Relaxed point defects in Nd2Zr2O7 (Fd-3m)

Each is one defect in a periodic cell, named by the atoms that it adds and removes. Nearby atoms may have rearranged, and its site needn't be the most stable one. Unless it was free, the lattice is the bulk crystal's, which may come from another functional.

Nd in place of one O atom (Nd17O55Zr16, charge +2, atomic moments summing to 0.5 μB), relaxed in r2SCAN:
88
Lattice="0 10.7092 0 -10.7092 0 0 0 0 10.7092" pbc="T T T"
Nd -2.667 8.121 0.03
O -1.346 4.032 0.84
O -6.662 9.649 1.085
O -3.848 10.072 1.147
O -9.291 1.329 1.34
O -1.602 1.391 1.281
O -3.997 3.725 1.3
O -9.421 4.46 1.278
O -0.928 6.67 1.317
O -7.131 6.72 1.376
O -4.035 6.749 1.363
O -9.284 8.796 1.442
O -6.731 3.936 1.633
O -1.227 9.363 1.718
Zr -2.342 0.061 2.625
Nd -10.672 2.769 2.588
Zr -8.1 5.287 2.619
Nd -2.567 5.361 2.555
Zr -5.259 3.058 2.742
Zr -10.706 7.911 2.668
Nd -5.354 10.678 2.724
Nd -8.477 10.504 2.809
Nd -5.528 7.568 2.858
O -3.796 1.584 3.221
O -9.391 6.6 3.613
O -6.553 1.711 3.829
O -8.834 3.835 3.886
O -3.606 9.543 3.93
O -1.2 0.962 4.014
O -1.301 4.031 3.971
O -6.665 5.931 3.982
O -1.428 7.13 3.987
O -6.756 9.298 4.037
O -4.313 4.146 4.075
O -9.978 9.276 4.1
O -9.251 1.172 4.592
O -4.147 6.796 4.579
Zr -7.995 2.626 5.346
Nd -2.646 2.678 5.306
Nd -0.146 5.413 5.408
Zr -2.744 8.106 5.351
Zr -5.36 5.383 5.529
Nd -8.161 8.035 5.47
Zr -10.698 10.691 5.502
Nd -5.502 10.553 5.745
O -6.668 3.954 6.255
O -1.409 9.406 6.286
O -4.02 1.331 6.605
O -9.363 3.522 6.605
O -1.862 6.722 6.649
O -0.944 1.37 6.688
O -4.019 4.414 6.739
O -9.456 6.667 6.728
O -6.381 6.699 6.713
O -4.128 8.925 6.682
O -7.088 1.274 6.752
O -9.394 9.741 6.785
O -1.331 4.067 7.103
O -6.821 9.282 7.058
Nd -2.631 0.045 8
Zr -10.707 2.711 7.973
Nd -5.324 2.709 8.012
Nd -8.038 5.358 8.017
Zr -2.703 5.405 8.038
Nd -0.01 8.04 8.123
Zr -5.487 8.081 8.191
Zr -7.964 10.628 8.221
O -9.391 1.357 8.906
O -4.081 6.665 8.936
O -1.346 1.821 9.341
O -6.686 4.03 9.321
O -9.803 4.061 9.305
O -1.351 6.317 9.344
O -4.189 9.315 9.287
O -3.548 4.022 9.375
O -6.73 6.944 9.402
O -1.334 9.424 9.376
O -6.748 1.119 9.497
O -9.093 9.406 9.463
O -4.03 1.341 9.644
O -9.359 6.76 9.82
Zr -5.376 10.57 10.334
Nd 0 0.123 10.589
Nd -8.15 2.782 10.59
Nd -5.316 5.363 10.619
Zr -0.004 5.413 10.626
Zr -7.911 8.151 10.65
Zr -2.72 2.651 10.68

Nd in place of one O atom (Nd17O55Zr16, charge +4, atomic moments summing to 0.5 μB), loosely relaxed in r2SCAN:
88
Lattice="0 10.7092 0 -10.7092 0 0 0 0 10.7092" pbc="T T T"
Zr -2.692 2.677 0.001
Zr -8.018 8.069 0.012
Nd -2.676 8.101 0.022
O -1.355 4.04 0.854
O -6.62 9.614 0.968
O -3.842 10.169 1.127
O -9.287 1.329 1.341
O -1.584 1.385 1.291
O -4.008 3.746 1.303
O -9.427 4.431 1.289
O -0.924 6.672 1.32
O -7.184 6.719 1.4
O -4.048 6.765 1.375
O -9.327 8.861 1.423
O -6.751 3.934 1.621
O -1.262 9.345 1.72
Zr -2.372 0.058 2.618
Nd -10.685 2.746 2.607
Zr -8.111 5.271 2.617
Nd -2.581 5.378 2.597
Zr -5.276 3.048 2.723
Zr -0.018 7.923 2.667
Nd -5.386 10.652 2.742
Nd -8.47 10.552 2.826
Nd -5.526 7.553 2.879
O -3.842 1.557 3.22
O -9.323 6.681 3.627
O -6.618 1.718 3.773
O -6.612 5.827 3.928
O -3.624 9.499 3.894
O -1.262 0.962 4.038
O -8.956 3.941 3.961
O -1.33 4.013 3.974
O -1.388 7.104 3.986
O -4.311 4.09 4.087
O -9.988 9.308 4.079
O -6.761 9.292 4.093
O -9.325 1.252 4.517
O -4.103 6.746 4.549
Zr -8.015 2.661 5.312
Nd -2.68 2.65 5.277
Zr -2.694 8.072 5.315
Nd -0.049 5.308 5.377
Nd -8.25 8.008 5.394
Zr -0.021 0.015 5.459
Zr -5.335 5.33 5.484
Nd -5.522 10.503 5.831
O -6.673 3.959 6.26
O -1.387 9.403 6.282
O -4.048 1.302 6.62
O -9.353 3.526 6.634
O -6.364 6.738 6.643
O -4.098 8.842 6.648
O -7.181 1.274 6.666
O -0.93 1.36 6.711
O -4.014 4.417 6.747
O -9.452 6.659 6.73
O -1.84 6.726 6.664
O -9.333 9.766 6.708
O -1.319 4.055 7.077
O -6.631 9.439 7.53
Nd -2.583 0.08 8.007
Nd -5.303 2.747 8.019
Zr -0.022 2.734 7.998
Nd -8.047 5.361 8.022
Zr -2.645 5.363 8.022
Zr -8.11 0.058 8.115
Zr -5.338 7.898 8.053
Nd -0.059 8.008 8.074
O -9.427 1.387 8.954
O -4.017 6.638 8.97
O -1.356 1.826 9.346
O -9.795 4.079 9.306
O -6.682 4.056 9.325
O -1.325 6.311 9.338
O -4.323 9.296 9.299
O -3.54 4.014 9.371
O -6.675 7.122 9.423
O -8.955 9.425 9.445
O -1.335 9.411 9.371
O -6.751 1.044 9.453
O -4.009 1.373 9.648
O -9.354 6.749 9.853
Zr -5.275 10.661 10.348
Nd -10.689 0.069 10.636
Nd -8.143 2.78 10.605
Nd -5.303 5.364 10.637
Zr -0.022 5.386 10.651

Nd in place of one Zr atom (Nd17O56Zr15, charge -1), loosely relaxed in r2SCAN:
88
Lattice="0 10.7092 0 -10.7092 0 0 0 0 10.7092" pbc="T T T"
Nd -8.029 2.683 0.004
O -1.326 4.007 0.893
O -6.704 9.384 0.895
O -9.367 1.338 1.337
O -6.256 1.342 1.34
O -1.752 1.344 1.341
O -4.028 3.568 1.292
O -9.368 4.451 1.343
O -7.146 6.679 1.29
O -4.02 6.695 1.296
O -0.895 6.702 1.323
O -9.364 8.962 1.343
O -4.007 9.813 1.323
O -1.347 9.363 1.745
O -6.667 4.043 1.847
Nd -8.026 0.005 2.679
Zr -2.675 0 2.669
Nd -10.697 2.68 2.678
Zr -5.315 2.677 2.672
Zr -8.032 5.396 2.675
Nd -2.676 5.354 2.66
Nd -5.353 8.041 2.669
Zr 0 8.035 2.67
O -4.026 1.297 3.571
O -9.416 6.68 3.566
O -4.23 3.933 3.927
O -6.777 6.478 3.929
O -1.326 0.894 4.003
O -6.665 1.842 4.041
O -8.876 4.044 4.041
O -1.302 4.014 4.007
O -1.291 7.146 4.029
O -9.813 9.384 4.002
O -6.698 9.405 4.014
O -3.57 9.418 4.027
O -3.93 6.779 4.223
O -9.367 1.344 4.444
Nd -2.671 2.667 5.341
Nd -8.045 8.036 5.349
Zr -2.678 8.032 5.311
Zr -10.708 0 5.351
Zr -8.033 2.676 5.392
Nd -5.348 5.36 5.357
Nd -0.007 5.356 5.353
Nd -5.361 10.706 5.354
O -1.346 9.369 6.257
O -6.774 3.929 6.47
O -7.147 1.291 6.674
O -4.013 1.298 6.691
O -0.896 1.326 6.699
O -9.413 3.569 6.678
O -9.414 6.694 6.697
O -1.849 6.665 6.662
O -4.045 8.866 6.662
O -9.386 9.809 6.7
O -3.927 4.221 6.774
O -6.488 6.778 6.778
O -1.287 4.033 7.144
O -6.68 9.417 7.14
Zr -8.038 0 8.033
Nd -5.35 2.672 8.04
Zr 0.001 2.672 8.033
Nd -8.039 5.344 8.036
Zr -2.677 5.313 8.027
Zr -5.396 8.031 8.028
Nd -0.01 8.034 8.033
Nd -2.679 10.695 8.025
O -4.049 6.661 8.86
O -9.363 1.345 8.962
O -6.703 0.895 9.38
O -1.347 1.751 9.359
O -9.812 4.005 9.383
O -6.694 4.012 9.407
O -3.572 4.028 9.412
O -1.345 6.256 9.364
O -6.679 7.144 9.415
O -8.962 9.363 9.36
O -4.452 9.364 9.363
O -1.344 9.369 9.373
O -4.007 1.325 9.806
O -9.385 6.703 9.804
Zr -5.354 -0.001 10.705
Nd -0.003 0.002 10.707
Zr -2.675 2.672 10.707
Nd -5.358 5.359 10.703
Zr 0.001 5.354 10.707
Zr -8.037 8.035 10.707
Nd -2.685 8.024 10.702

Nd in place of one Zr atom (Nd17O56Zr15, charge -2, atomic moments summing to 0.6 μB), loosely relaxed in r2SCAN:
88
Lattice="0 10.7092 0 -10.7092 0 0 0 0 10.7092" pbc="T T T"
Nd -10.707 0.006 0.004
Zr -5.362 0.016 0.014
Nd -8.017 2.693 0.017
Zr -2.688 2.679 0.014
Zr -10.693 5.347 0.015
Nd -5.368 5.343 0
Zr -8.031 8.022 0.014
O -1.33 4.01 0.903
O -6.7 9.38 0.903
O -9.372 1.339 1.333
O -1.763 1.336 1.333
O -4.047 3.568 1.311
O -7.142 6.662 1.31
O -4.014 6.693 1.292
O -0.896 6.706 1.32
O -9.373 8.947 1.334
O -4.004 9.813 1.32
O -6.255 1.353 1.351
O -9.357 4.454 1.352
O -6.69 4.02 1.673
O -1.345 9.364 1.772
Nd -8.019 0.023 2.688
Zr -2.688 0.017 2.675
Nd -10.687 2.693 2.689
Zr -5.388 2.751 2.748
Zr -7.958 5.322 2.748
Nd -2.665 5.355 2.666
Zr -10.693 8.022 2.675
Nd -5.351 8.042 2.665
O -4.047 1.312 3.562
O -9.397 6.663 3.563
O -4.153 3.931 3.929
O -6.778 6.557 3.929
O -1.329 0.902 4.007
O -6.689 1.678 4.018
O -9.032 4.021 4.019
O -1.311 4.013 4.013
O -1.289 7.138 4.031
O -9.807 9.381 4.007
O -6.695 9.398 4.012
O -3.573 9.42 4.031
O -3.939 6.77 4.234
O -9.357 1.354 4.448
Zr -10.693 0.016 5.345
Nd -5.364 0.007 5.343
Zr -7.959 2.751 5.32
Nd -10.707 5.346 5.342
Nd -5.413 5.296 5.295
Zr -2.683 8.026 5.312
Nd -2.665 2.668 5.353
Nd -8.043 8.043 5.352
O -1.34 9.37 6.245
O -6.778 3.931 6.553
O -7.145 1.312 6.66
O -4.011 1.296 6.694
O -0.894 1.323 6.703
O -9.397 3.566 6.661
O -9.415 6.697 6.696
O -1.842 6.677 6.675
O -4.031 8.866 6.675
O -9.387 9.814 6.704
O -3.939 4.233 6.768
O -6.478 6.77 6.768
O -1.289 4.033 7.132
O -6.677 9.42 7.131
Zr -8.031 0.016 8.021
Zr -10.693 2.678 8.021
Nd -5.352 2.668 8.042
Zr -2.683 5.313 8.023
Nd -8.04 5.354 8.043
Zr -5.397 8.026 8.022
Nd -0.012 8.029 8.026
Nd -2.684 10.696 8.023
O -9.374 1.335 8.945
O -4.031 6.679 8.861
O -6.701 0.902 9.379
O -1.347 1.776 9.361
O -9.808 4.009 9.379
O -6.695 4.013 9.392
O -3.574 4.033 9.417
O -1.339 6.241 9.367
O -6.677 7.136 9.416
O -8.935 9.363 9.361
O -4.468 9.37 9.366
O -1.339 9.372 9.374
O -4.004 1.324 9.811
O -9.386 6.706 9.811
Nd -2.687 8.022 10.694

Zr in place of one O atom (Nd16O55Zr17, charge +2, atomic moments summing to 1.5 μB), loosely relaxed in r2SCAN:
88
Lattice="0 10.7092 0 -10.7092 0 0 0 0 10.7092" pbc="T T T"
Zr -2.708 2.676 0.001
Zr -7.997 8.074 0.043
Nd -2.687 8.113 0.03
O -1.34 4.023 0.865
O -6.625 9.529 1.04
O -3.891 9.965 1.246
O -9.33 1.362 1.31
O -1.667 1.367 1.311
O -3.997 3.738 1.317
O -9.411 4.469 1.305
O -4.012 6.733 1.324
O -0.937 6.678 1.33
O -7.126 6.677 1.369
O -9.344 8.859 1.408
O -6.757 3.927 1.669
O -1.268 9.358 1.733
Nd -10.695 2.741 2.611
Zr -5.315 2.884 2.641
Nd -2.625 5.368 2.608
Zr -2.454 0.028 2.652
Zr -8.079 5.306 2.655
Zr -0.013 7.953 2.684
Zr -5.357 10.701 2.683
Nd -5.46 7.7 2.799
Nd -8.378 10.598 2.783
O -3.896 1.429 3.428
O -9.397 6.626 3.582
O -6.627 1.633 3.853
O -3.684 9.445 3.935
O -1.267 0.947 4.028
O -8.897 3.922 3.951
O -1.323 4.027 3.979
O -6.739 6.138 4.048
O -1.392 7.132 3.998
O -6.707 9.38 4.002
O -4.384 4.034 4.053
O -9.901 9.284 4.103
O -9.343 1.266 4.522
O -4.068 6.706 4.487
Zr -7.998 2.63 5.308
Nd -2.689 2.656 5.28
Zr -2.726 8.077 5.308
Zr -5.349 5.325 5.413
Nd -0.049 5.352 5.361
Nd -8.071 8.023 5.393
Zr -0.015 10.704 5.433
Nd -5.457 10.594 5.678
O -6.678 3.969 6.232
O -1.391 9.387 6.256
O -9.348 3.53 6.636
O -7.125 1.307 6.705
O -0.937 1.345 6.71
O -4.01 1.351 6.657
O -4.025 4.443 6.727
O -9.405 6.695 6.687
O -6.292 6.679 6.707
O -1.817 6.725 6.662
O -4.065 8.907 6.682
O -9.392 9.799 6.755
O -1.322 4.056 7.077
O -6.743 9.334 7.235
Nd -2.628 0.062 8.016
Nd -5.31 2.737 8.007
Zr -0.02 2.72 7.986
Nd -8.041 5.367 8.009
Zr -2.66 5.368 8.014
Nd -0.061 8.013 8.033
Zr -8.079 0.023 8.081
Zr -5.348 7.972 8.059
O -9.412 1.369 8.913
O -4.027 6.657 8.933
O -9.804 4.072 9.313
O -6.688 4.059 9.326
O -1.324 6.3 9.329
O -1.338 1.819 9.366
O -3.557 4.022 9.366
O -6.675 7.154 9.416
O -4.387 9.333 9.352
O -1.322 9.404 9.359
O -6.755 1.007 9.455
O -8.89 9.438 9.465
O -3.996 1.36 9.65
O -9.35 6.75 9.849
Zr -5.316 0.035 10.505
Nd -10.695 0.066 10.64
Nd -8.145 2.778 10.612
Nd -5.308 5.382 10.643
Zr -0.018 5.4 10.666

Zr in place of one O atom (Nd16O55Zr17, charge +4), loosely relaxed in r2SCAN:
88
Lattice="0 10.7092 0 -10.7092 0 0 0 0 10.7092" pbc="T T T"
Zr -2.71 2.665 0.015
Nd -2.684 8.098 0.013
O -1.351 4.027 0.863
O -6.538 9.767 1.23
O -9.307 1.35 1.323
O -1.61 1.372 1.305
O -3.994 3.746 1.304
O -9.423 4.477 1.297
O -0.933 6.672 1.331
O -4.032 6.753 1.347
O -3.883 10.097 1.25
O -7.141 6.718 1.383
O -9.311 8.853 1.411
O -6.759 3.934 1.64
O -1.251 9.346 1.71
Zr -2.367 0.038 2.638
Nd -10.676 2.744 2.62
Zr -5.301 2.918 2.618
Zr -8.089 5.295 2.637
Nd -2.606 5.376 2.6
Zr -0.001 7.94 2.674
Zr -5.295 10.662 2.727
Nd -8.39 10.58 2.803
Nd -5.491 7.613 2.85
O -3.881 1.431 3.282
O -6.537 1.449 3.621
O -9.369 6.646 3.606
O -8.884 3.914 3.942
O -3.738 9.503 3.888
O -1.252 0.969 4.04
O -1.328 4.03 3.978
O -6.717 6.057 4.027
O -1.391 7.142 3.993
O -6.656 9.373 4.012
O -4.41 4.001 4.072
O -9.92 9.299 4.087
O -9.312 1.264 4.527
O -4.068 6.701 4.5
Nd -2.685 2.664 5.287
Zr -2.716 8.066 5.32
Zr -0.002 0.003 5.445
Zr -8.077 2.684 5.383
Zr -5.346 5.315 5.439
Nd -0.087 5.376 5.365
Nd -8.129 7.998 5.387
Nd -5.489 10.532 5.774
O -6.683 3.962 6.244
O -1.392 9.395 6.244
O -4.031 1.327 6.633
O -9.365 3.549 6.642
O -7.141 1.29 6.663
O -0.933 1.346 6.715
O -4.023 4.435 6.736
O -9.418 6.692 6.692
O -6.313 6.693 6.692
O -1.829 6.733 6.653
O -4.069 8.88 6.686
O -9.37 9.777 6.74
O -1.335 4.055 7.068
O -6.718 9.356 7.325
Nd -2.606 0.077 8.012
Nd -5.305 2.748 8.01
Zr -0.059 2.719 8.014
Nd -8.037 5.374 8.004
Zr -2.665 5.358 8.029
Nd -0.087 8.018 8.01
Zr -8.089 0.038 8.089
Zr -5.348 7.945 8.073
O -9.424 1.378 8.907
O -4.023 6.651 8.954
O -9.82 4.075 9.31
O -6.69 4.063 9.318
O -1.335 6.316 9.332
O -1.352 1.817 9.361
O -3.539 4.017 9.369
O -6.684 7.135 9.424
O -4.412 9.315 9.386
O -1.327 9.407 9.354
O -6.759 1.032 9.451
O -8.883 9.443 9.471
O -3.994 1.374 9.647
O -9.368 6.743 9.831
Zr -5.301 0.058 10.471
Nd -10.676 0.056 10.641
Nd -8.168 2.791 10.593
Nd -5.308 5.375 10.637
Zr -0.058 5.371 10.667
Zr -8.08 7.998 10.698

Zr in place of one O atom (Nd16O55Zr17, charge +6), loosely relaxed in r2SCAN:
88
Lattice="0 10.7092 0 -10.7092 0 0 0 0 10.7092" pbc="T T T"
Zr -2.695 2.662 0.028
O -1.383 4.039 0.88
O -6.519 9.961 1.248
O -3.942 10.269 1.218
O -9.307 1.355 1.325
O -1.561 1.376 1.296
O -4.049 3.69 1.312
O -9.433 4.446 1.297
O -0.908 6.669 1.327
O -7.183 6.737 1.39
O -4.036 6.752 1.354
O -9.321 8.886 1.383
O -6.757 3.903 1.663
O -1.299 9.326 1.697
Zr -2.34 0.067 2.6
Nd -10.669 2.741 2.647
Zr -8.106 5.279 2.624
Nd -2.583 5.394 2.619
Zr -10.706 7.952 2.666
Zr -5.273 3.031 2.758
Nd -8.407 10.607 2.784
Zr -5.273 10.587 2.788
Nd -5.5 7.532 2.87
O -3.949 1.454 3.018
O -6.506 1.422 3.451
O -9.325 6.694 3.609
O -3.786 9.554 3.846
O -8.936 3.961 3.983
O -1.326 4.032 3.988
O -6.636 5.887 3.959
O -1.38 7.138 3.983
O -6.601 9.368 4.007
O -1.316 0.98 4.06
O -4.33 4.039 4.12
O -9.938 9.326 4.063
O -9.33 1.298 4.499
O -4.073 6.719 4.53
Nd -0.05 5.381 5.34
Zr -0.007 0.015 5.429
Zr -8.127 2.728 5.421
Nd -2.606 2.729 5.414
Nd -8.184 8.04 5.372
Zr -2.681 8.035 5.352
Zr -5.34 5.332 5.487
Nd -5.499 10.518 5.84
O -6.671 3.946 6.239
O -1.387 9.408 6.254
O -7.186 1.283 6.643
O -4.035 1.325 6.642
O -0.908 1.354 6.719
O -9.372 3.588 6.684
O -9.401 6.704 6.684
O -6.354 6.715 6.66
O -1.825 6.728 6.66
O -4.08 8.849 6.655
O -9.34 9.781 6.696
O -4.021 4.424 6.764
O -1.334 4.044 7.07
O -6.661 9.406 7.454
Nd -2.581 0.061 7.997
Nd -5.314 2.746 8.039
Zr -0.065 2.712 8.047
Zr -2.657 5.348 8.044
Nd -8.049 5.364 8.014
Zr -5.348 7.897 8.039
Nd -0.055 8.039 8.007
Zr -8.104 0.049 8.102
O -9.432 1.378 8.939
O -4.028 6.626 8.96
O -1.387 1.809 9.349
O -9.826 4.059 9.329
O -6.696 4.06 9.328
O -1.34 6.322 9.35
O -4.337 9.275 9.318
O -3.522 4.004 9.385
O -6.674 7.155 9.434
O -8.935 9.402 9.425
O -1.326 9.4 9.357
O -6.75 1.004 9.471
O -4.049 1.368 9.729
O -9.377 6.701 9.796
Zr -5.267 10.622 10.353
Nd -10.664 0.032 10.649
Nd -8.19 2.797 10.59
Nd -5.315 5.358 10.643
Zr -0.067 5.343 10.678
Zr -8.131 7.96 10.656
Nd -2.619 7.991 10.675

Zr in place of one O atom (Nd16O55Zr17, charge -2, atomic moments summing to 1.5 μB), loosely relaxed in r2SCAN:
88
Lattice="0 10.7092 0 -10.7092 0 0 0 0 10.7092" pbc="T T T"
Zr -2.775 2.664 0.015
O -1.341 4.009 0.851
O -6.616 9.505 1.136
O -3.918 9.949 1.229
O -9.371 1.365 1.304
O -1.724 1.364 1.315
O -9.386 4.472 1.337
O -3.99 6.74 1.319
O -0.909 6.673 1.329
O -4.019 3.742 1.362
O -7.076 6.665 1.371
O -9.296 8.847 1.407
O -6.745 3.919 1.536
O -1.251 9.368 1.733
Zr -5.379 0.048 2.624
Nd -0.025 2.779 2.573
Zr -2.469 0.005 2.668
Nd -2.645 5.394 2.665
Zr -10.664 7.924 2.677
Zr -5.403 2.985 2.786
Zr -7.931 5.199 2.761
Nd -5.461 7.775 2.763
Nd -8.384 10.604 2.778
O -3.922 1.446 3.444
O -9.415 6.576 3.586
O -6.619 1.537 3.873
O -3.712 9.459 3.922
O -1.254 0.938 4.018
O -9.079 3.933 3.984
O -1.312 4.045 3.989
O -1.428 7.203 3.968
O -6.708 9.419 3.965
O -4.186 4.064 4.075
O -6.802 6.39 4.096
O -9.88 9.28 4.105
O -4.104 6.697 4.44
O -9.298 1.269 4.53
Zr -7.874 2.704 5.22
Nd -2.655 2.676 5.312
Zr -5.476 5.234 5.298
Zr -2.775 8.052 5.334
Nd -10.659 5.274 5.372
Nd -8.049 8.023 5.362
Zr -10.664 0 5.462
Nd -5.46 10.627 5.61
O -1.425 9.416 6.189
O -6.715 3.987 6.421
O -9.361 3.555 6.619
O -7.08 1.305 6.717
O -0.91 1.347 6.714
O -3.99 1.358 6.65
O -4.06 4.436 6.709
O -9.398 6.697 6.689
O -6.288 6.661 6.726
O -1.892 6.728 6.659
O -4.102 8.951 6.69
O -9.414 9.797 6.807
O -6.8 9.291 6.995
O -1.334 4.046 7.112
Nd -2.651 0.006 7.989
Zr -10.677 2.707 7.984
Nd -5.331 2.716 8.026
Nd -7.968 5.383 8.003
Zr -2.737 5.394 7.99
Nd -10.664 8.018 8.108
Zr -5.477 8.089 8.151
Zr -7.931 10.625 8.186
O -9.387 1.338 8.912
O -4.059 6.678 8.95
O -6.677 4.044 9.339
O -9.791 4.051 9.334
O -1.335 6.273 9.342
O -4.189 9.311 9.324
O -1.314 9.398 9.338
O -1.339 1.837 9.382
O -3.581 4.013 9.375
O -6.714 6.963 9.399
O -6.744 1.139 9.464
O -9.079 9.401 9.451
O -4.018 1.317 9.649
O -9.36 6.763 9.824
Zr -5.402 10.601 10.405
Nd -0.03 0.105 10.601
Nd -8.119 2.773 10.612
Zr -10.675 5.401 10.679
Nd -5.334 5.36 10.67
Nd -2.65 8.068 10.701
Zr -7.875 8.163 10.679

Zr in place of one O atom (Nd16O55Zr17, charge +3, atomic moments summing to 0.8 μB), loosely relaxed in r2SCAN:
88
Lattice="0 10.7092 0 -10.7092 0 0 0 0 10.7092" pbc="T T T"
Zr -2.698 2.675 0.001
Zr -8.032 8.043 0.025
Nd -2.679 8.105 0.024
O -1.34 4.027 0.864
O -6.621 9.655 1.152
O -9.313 1.347 1.324
O -1.629 1.37 1.304
O -4 3.72 1.308
O -9.412 4.483 1.299
O -4.019 6.74 1.325
O -0.953 6.672 1.329
O -3.88 10.028 1.269
O -7.112 6.691 1.369
O -9.327 8.839 1.423
O -6.757 3.916 1.648
O -1.244 9.354 1.708
Zr -2.381 0.031 2.645
Nd -10.678 2.755 2.607
Zr -5.31 2.889 2.637
Zr -8.069 5.303 2.645
Nd -2.626 5.369 2.604
Zr -0.014 7.928 2.68
Zr -5.344 10.697 2.697
Nd -5.466 7.694 2.809
Nd -8.423 10.561 2.822
O -3.877 1.414 3.351
O -9.387 6.627 3.589
O -6.62 1.532 3.742
O -8.868 3.905 3.931
O -3.663 9.474 3.918
O -1.246 0.969 4.032
O -1.325 4.029 3.976
O -6.736 6.134 4.046
O -1.395 7.124 3.997
O -6.707 9.381 4.01
O -4.408 4.003 4.068
O -9.945 9.292 4.093
O -9.328 1.254 4.54
O -4.068 6.704 4.483
Zr -8.028 2.646 5.336
Nd -2.681 2.65 5.281
Zr -2.73 8.085 5.302
Zr -5.35 5.326 5.419
Nd -0.083 5.379 5.368
Nd -8.07 7.99 5.394
Zr -0.014 10.706 5.456
Nd -5.467 10.572 5.702
O -6.679 3.965 6.228
O -1.395 9.389 6.262
O -9.35 3.523 6.63
O -7.114 1.306 6.696
O -4.019 1.347 6.65
O -0.953 1.348 6.712
O -4.028 4.451 6.73
O -9.409 6.693 6.689
O -6.307 6.681 6.705
O -1.815 6.73 6.655
O -4.071 8.893 6.683
O -9.387 9.796 6.758
O -1.326 4.058 7.067
O -6.736 9.339 7.265
Nd -2.626 0.072 8.019
Nd -5.309 2.744 8.007
Zr -0.037 2.721 7.99
Nd -8.043 5.37 8.005
Zr -2.663 5.37 8.015
Nd -0.084 8.015 8.005
Zr -8.072 0.031 8.085
Zr -5.351 7.963 8.065
O -9.415 1.378 8.902
O -4.026 6.654 8.938
O -9.816 4.078 9.306
O -6.695 4.06 9.321
O -1.326 6.314 9.328
O -1.342 1.814 9.358
O -3.538 4.02 9.364
O -6.678 7.15 9.422
O -4.407 9.317 9.384
O -1.324 9.407 9.354
O -6.757 1.024 9.471
O -8.87 9.454 9.482
O -4 1.368 9.668
O -9.352 6.755 9.855
Zr -5.311 0.037 10.5
Nd -10.68 0.068 10.628
Nd -8.169 2.788 10.597
Nd -5.311 5.378 10.641
Zr -0.036 5.393 10.665

Zr in place of one O atom (Nd16O55Zr17, charge +1, atomic moments summing to 0.8 μB), loosely relaxed in r2SCAN:
88
Lattice="0 10.7092 0 -10.7092 0 0 0 0 10.7092" pbc="T T T"
O -1.333 4.022 0.841
O -6.678 9.691 1.186
O -9.316 1.356 1.327
O -1.654 1.375 1.318
O -3.986 3.692 1.33
O -9.407 4.496 1.298
O -3.999 6.725 1.331
O -0.932 6.658 1.333
O -3.919 9.992 1.251
O -7.08 6.744 1.367
O -9.31 8.833 1.41
O -6.73 3.949 1.626
O -1.25 9.356 1.715
Nd -10.651 2.764 2.617
Zr -8.056 5.332 2.624
Nd -2.602 5.349 2.578
Zr -5.365 10.697 2.638
Zr -2.401 0.025 2.654
Zr -5.319 2.905 2.665
Zr -10.705 7.932 2.662
Nd -5.431 7.688 2.827
Nd -8.438 10.547 2.818
O -3.893 1.415 3.333
O -9.416 6.586 3.576
O -6.619 1.53 3.768
O -8.75 3.848 3.872
O -3.691 9.475 3.911
O -1.256 0.942 4.037
O -1.301 4.036 3.987
O -1.41 7.155 3.997
O -6.715 9.37 3.964
O -4.408 4.007 4.09
O -6.735 6.15 4.053
O -9.931 9.273 4.102
O -9.338 1.243 4.537
O -4.076 6.702 4.496
Nd -2.666 2.664 5.309
Zr -2.763 8.094 5.344
Zr -8.018 2.614 5.355
Nd -0.166 5.444 5.426
Nd -8.052 7.979 5.389
Zr -5.366 5.355 5.474
Zr -10.698 10.682 5.493
Nd -5.463 10.593 5.63
O -6.676 3.95 6.22
O -1.41 9.392 6.255
O -4.008 1.351 6.629
O -9.376 3.501 6.595
O -1.874 6.714 6.643
O -7.087 1.284 6.733
O -0.943 1.354 6.705
O -4.03 4.447 6.746
O -9.42 6.694 6.691
O -6.312 6.677 6.739
O -4.109 8.927 6.691
O -9.393 9.795 6.792
O -6.804 9.281 7.018
O -1.336 4.066 7.12
Nd -2.653 0.029 8.008
Nd -5.335 2.708 8.012
Zr -0.002 2.694 7.989
Nd -8.022 5.407 8.037
Zr -2.712 5.409 8.05
Nd -10.664 8.074 8.109
Zr -5.477 8.122 8.197
Zr -7.932 10.627 8.202
O -9.381 1.358 8.91
O -4.063 6.691 8.955
O -9.804 4.071 9.304
O -6.689 4.05 9.314
O -1.336 6.332 9.343
O -4.195 9.333 9.343
O -1.336 1.81 9.365
O -3.556 4.032 9.391
O -6.718 6.971 9.405
O -1.319 9.42 9.359
O -6.742 1.157 9.484
O -9.079 9.413 9.451
O -4.018 1.343 9.639
O -9.337 6.767 9.821
Zr -5.386 10.635 10.409
Nd 0 0.105 10.617
Nd -8.156 2.785 10.584
Zr -10.707 5.417 10.64
Nd -5.319 5.369 10.636
Zr -2.723 2.647 10.695
Nd -2.657 8.085 10.707
Zr -7.889 8.187 10.668
